Relaxed structures: Ca(001) on W2C(101) (ζ-Fe2N structure)

The metal film is strained to fit the substrate, and the learned potential PET-MAD placed it. DFT then relaxed the substrate's upper half and the film's two nearest planes, with the rest of the film rigid.

The interface (36 C, 32 Ca and 72 W atoms), relaxed in r2SCAN+rVV10:
140
Lattice="-7.0126 6.0644 0 -7.0126 -12.1288 0 0 0 30.8855" pbc="T T F"
C -4.879 -8.351 5.5
C -4.879 -2.286 5.5
C -4.879 3.778 5.5
C -8.389 -9.886 5.686
W -6.372 -9.861 5.741
C -8.369 -6.831 5.712
C -8.389 -3.821 5.686
W -6.372 -3.797 5.741
C -8.369 -0.767 5.712
C -1.356 -0.767 5.712
C -8.389 2.243 5.686
W -6.372 2.267 5.741
W -6.339 -6.83 5.763
W -6.339 -0.765 5.763
W -6.339 5.299 5.763
W -10.357 -6.97 6.175
W -10.374 -3.673 6.168
W -3.362 -3.673 6.168
W -10.357 -0.906 6.175
W -3.344 -0.906 6.175
W -3.362 2.391 6.168
W -8.213 -8.363 7.194
W -8.21 -5.322 7.227
W -8.213 -2.298 7.194
W -8.21 0.742 7.227
W -1.197 0.742 7.227
W -8.213 3.766 7.194
C -10.305 -5.315 7.456
C -3.292 -5.315 7.456
C -3.292 0.749 7.456
W -12.389 -5.303 7.699
W -5.376 -5.303 7.699
W -5.376 0.762 7.699
W -5.358 -8.379 7.8
W -5.358 -2.315 7.8
W -5.358 3.75 7.8
W -10.125 -6.82 8.939
W -10.127 -3.803 8.934
W -3.115 -3.803 8.934
W -10.125 -0.756 8.939
W -3.112 -0.756 8.939
W -3.115 2.262 8.934
C -8.67 -8.361 9.224
C -12.187 -6.798 9.216
C -5.175 -6.798 9.216
C -8.67 -2.296 9.224
C -1.658 -2.296 9.224
C -5.175 -0.734 9.216
W -7.198 -9.842 9.523
W -7.24 -6.809 9.477
W -7.198 -3.777 9.523
W -7.24 -0.745 9.477
W -7.198 2.287 9.523
W -7.24 5.319 9.477
W -5.042 3.762 10.643
W -5.045 -8.361 10.673
W -12.01 -5.326 10.723
W -4.986 -5.347 10.731
W -5.036 -2.306 10.661
W -4.997 0.732 10.73
C -7.101 -11.372 10.937
C -7.092 -5.313 10.934
C -10.607 -3.784 11.041
C -3.587 -3.792 11.034
C -7.086 0.739 10.956
C -3.599 2.286 11.047
W -9.18 -5.314 11.241
W -9.168 0.735 11.24
W -2.174 0.757 11.238
W -9.167 -8.338 11.27
W -9.163 -2.281 11.274
W -2.145 -2.278 11.279
W -6.989 -9.841 12.409
W -6.948 -6.789 12.425
W -7.009 -3.768 12.376
W -7.014 2.302 12.388
W -6.979 5.368 12.434
W -6.931 -0.708 12.493
C -5.534 -8.342 12.736
C -9.025 -6.797 12.72
C -5.528 -2.278 12.692
C -9 -0.745 12.745
C -2.03 -0.729 12.726
C -5.552 3.816 12.651
W -11.116 -6.754 12.95
W -4.067 -6.803 12.942
W -4.106 -0.702 12.961
W -11.056 -3.736 13.115
W -4.024 -3.727 13.1
W -4.052 2.381 13.124
W -8.806 -8.472 13.998
W -8.769 -2.453 13.991
W -1.865 -2.4 14.04
W -8.926 -5.263 14.138
W -8.926 0.826 14.122
W -1.944 0.853 14.092
W -5.906 -5.345 14.43
W -12.93 -5.36 14.52
C -3.888 -5.443 14.542
W -5.961 0.806 14.497
C -3.927 0.774 14.547
W -6.196 3.865 14.543
C -7.421 -9.95 14.644
C -10.899 -5.37 14.623
W -6.087 -2.428 14.635
W -6.22 -8.259 14.655
C -7.477 2.228 14.713
C -7.45 -3.931 14.79
Ca -10.766 -7.293 16.304
Ca -10.91 -3.544 16.395
Ca -3.936 -0.618 16.492
Ca -3.841 -4.219 16.606
Ca -7.891 -0.933 16.774
Ca -7.414 -5.929 16.949
Ca -7.847 -10.416 16.985
Ca -7.419 3.04 17.131
Ca -4.193 -6.872 19.589
Ca -12.804 -6.121 19.646
Ca -5.918 -2.94 19.618
Ca -4.188 2.216 19.558
Ca -7.733 -8.252 19.917
Ca -9.403 -4.478 19.868
Ca -2.386 -1.471 19.899
Ca -7.726 0.785 20.012
Ca -10.294 -7.175 22.49
Ca -6.787 -5.659 22.49
Ca -3.281 -4.143 22.49
Ca -12.047 -3.385 22.49
Ca -8.54 -1.869 22.49
Ca -5.034 -0.353 22.49
Ca -1.528 1.163 22.49
Ca -6.787 3.437 22.49
Ca -7.664 -8.312 25.264
Ca -4.158 -6.796 25.264
Ca -12.923 -6.038 25.264
Ca -9.417 -4.522 25.264
Ca -5.911 -3.006 25.264
Ca -2.404 -1.49 25.264
Ca -7.664 0.784 25.264
Ca -4.158 2.3 25.264

The strained film alone (32 Ca atoms), relaxed in r2SCAN+rVV10:
32
Lattice="-7.0126 6.0644 0 -7.0126 -12.1288 0 0 0 30.8855" pbc="T T F"
Ca -10.28 -7.204 17.116
Ca -12.093 -3.39 17.142
Ca -6.784 -5.595 17.156
Ca -3.275 -4.098 17.179
Ca -8.586 -1.839 17.168
Ca -5.061 -0.412 17.19
Ca -1.563 1.096 17.16
Ca -6.765 3.387 17.167
Ca -7.667 -8.321 19.756
Ca -4.182 -6.793 19.792
Ca -12.917 -6.042 19.764
Ca -9.432 -4.508 19.77
Ca -5.924 -3.015 19.815
Ca -2.4 -1.492 19.824
Ca -7.672 0.782 19.79
Ca -4.152 2.295 19.792
Ca -10.294 -7.175 22.49
Ca -6.787 -5.659 22.49
Ca -3.281 -4.143 22.49
Ca -12.047 -3.385 22.49
Ca -8.54 -1.869 22.49
Ca -5.034 -0.353 22.49
Ca -1.528 1.163 22.49
Ca -6.787 3.437 22.49
Ca -7.664 -8.312 25.264
Ca -4.158 -6.796 25.264
Ca -12.923 -6.038 25.264
Ca -9.417 -4.522 25.264
Ca -5.911 -3.006 25.264
Ca -2.404 -1.49 25.264
Ca -7.664 0.784 25.264
Ca -4.158 2.3 25.264

The substrate's slab alone (36 C and 72 W atoms), relaxed in r2SCAN+rVV10:
108
Lattice="-7.0126 6.0644 0 -7.0126 -12.1288 0 0 0 30.8855" pbc="T T F"
C -4.879 -8.351 5.5
C -4.879 -2.286 5.5
C -4.879 3.778 5.5
C -8.389 -9.886 5.686
W -6.372 -9.861 5.741
C -8.369 -6.831 5.712
C -8.389 -3.821 5.686
W -6.372 -3.797 5.741
C -8.369 -0.767 5.712
C -1.356 -0.767 5.712
C -8.389 2.243 5.686
W -6.372 2.267 5.741
W -6.339 -6.83 5.763
W -6.339 -0.765 5.763
W -6.339 5.299 5.763
W -10.357 -6.97 6.175
W -10.374 -3.673 6.168
W -3.362 -3.673 6.168
W -10.357 -0.906 6.175
W -3.344 -0.906 6.175
W -3.362 2.391 6.168
W -8.213 -8.363 7.194
W -8.21 -5.322 7.227
W -8.213 -2.298 7.194
W -8.21 0.742 7.227
W -1.197 0.742 7.227
W -8.213 3.766 7.194
C -10.305 -5.315 7.456
C -3.292 -5.315 7.456
C -3.292 0.749 7.456
W -12.389 -5.303 7.699
W -5.376 -5.303 7.699
W -5.376 0.762 7.699
W -5.358 -8.379 7.8
W -5.358 -2.315 7.8
W -5.358 3.75 7.8
W -10.125 -6.82 8.939
W -10.127 -3.803 8.934
W -3.115 -3.803 8.934
W -10.125 -0.756 8.939
W -3.112 -0.756 8.939
W -3.115 2.262 8.934
C -8.67 -8.361 9.224
C -12.187 -6.798 9.216
C -5.175 -6.798 9.216
C -8.67 -2.296 9.224
C -1.658 -2.296 9.224
C -5.175 -0.734 9.216
W -7.198 -9.842 9.523
W -7.24 -6.809 9.477
W -7.198 -3.777 9.523
W -7.24 -0.745 9.477
W -7.198 2.287 9.523
W -7.24 5.319 9.477
W -5.047 -8.366 10.668
W -12 -5.34 10.722
W -4.987 -5.34 10.722
W -5.047 -2.302 10.668
W -4.987 0.725 10.722
W -5.047 3.763 10.668
C -7.087 -11.377 10.94
C -7.087 -5.312 10.94
C -7.087 0.752 10.94
C -10.607 -3.786 11.041
C -3.594 -3.786 11.041
C -3.594 2.278 11.041
W -9.171 -5.315 11.243
W -9.171 0.749 11.243
W -2.158 0.749 11.243
W -9.18 -8.328 11.262
W -9.18 -2.263 11.262
W -2.168 -2.263 11.262
W -7.01 -9.858 12.441
W -7.01 -3.794 12.441
W -7.01 2.271 12.441
W -6.94 -6.757 12.473
W -6.94 -0.693 12.473
W -6.94 5.371 12.473
C -5.539 -8.335 12.693
C -9.015 -6.791 12.741
C -5.539 -2.27 12.693
C -9.015 -0.726 12.741
C -2.002 -0.726 12.741
C -5.539 3.794 12.693
W -11.086 -6.785 12.96
W -4.074 -6.786 12.96
W -4.074 -0.721 12.96
W -11.053 -3.713 13.102
W -4.041 -3.713 13.102
W -4.041 2.352 13.102
W -8.78 -8.517 13.938
W -8.78 -2.452 13.938
W -1.767 -2.452 13.938
W -8.955 -5.2 14.107
W -8.955 0.864 14.107
W -1.942 0.864 14.107
W -12.969 -5.362 14.482
C -10.938 -5.356 14.532
W -5.957 -5.362 14.482
C -3.926 -5.356 14.532
W -5.957 0.703 14.482
C -3.926 0.708 14.532
W -6.188 -8.34 14.584
W -6.187 -2.276 14.584
W -6.187 3.789 14.584
C -7.45 -9.963 14.834
C -7.45 -3.898 14.834
C -7.45 2.166 14.834

The strained film alone (32 Ca atoms), relaxed in r2SCAN+rVV10:
32
Lattice="-7.0126 6.0644 0 -7.0126 -12.1288 0 0 0 30.8855" pbc="T T F"
Ca -7.72 -11.071 17.019
Ca -9.473 -7.281 17.019
Ca -5.966 -5.765 17.019
Ca -2.46 -4.249 17.019
Ca -11.226 -3.491 17.019
Ca -7.72 -1.975 17.019
Ca -4.213 -0.459 17.019
Ca -5.966 3.332 17.019
Ca -6.846 -8.414 19.656
Ca -12.105 -6.14 19.656
Ca -8.599 -4.624 19.656
Ca -5.093 -3.108 19.656
Ca -1.587 -1.592 19.656
Ca -10.352 -0.834 19.656
Ca -6.846 0.682 19.656
Ca -3.34 2.198 19.656
Ca -7.721 -11.066 22.377
Ca -9.474 -7.276 22.377
Ca -5.968 -5.76 22.377
Ca -2.462 -4.244 22.377
Ca -11.227 -3.486 22.377
Ca -7.721 -1.969 22.377
Ca -4.215 -0.453 22.377
Ca -5.968 3.337 22.377
Ca -6.844 -8.413 25.151
Ca -12.104 -6.139 25.151
Ca -8.598 -4.623 25.151
Ca -5.091 -3.106 25.151
Ca -1.585 -1.59 25.151
Ca -10.351 -0.832 25.151
Ca -6.844 0.684 25.151
Ca -3.338 2.2 25.151
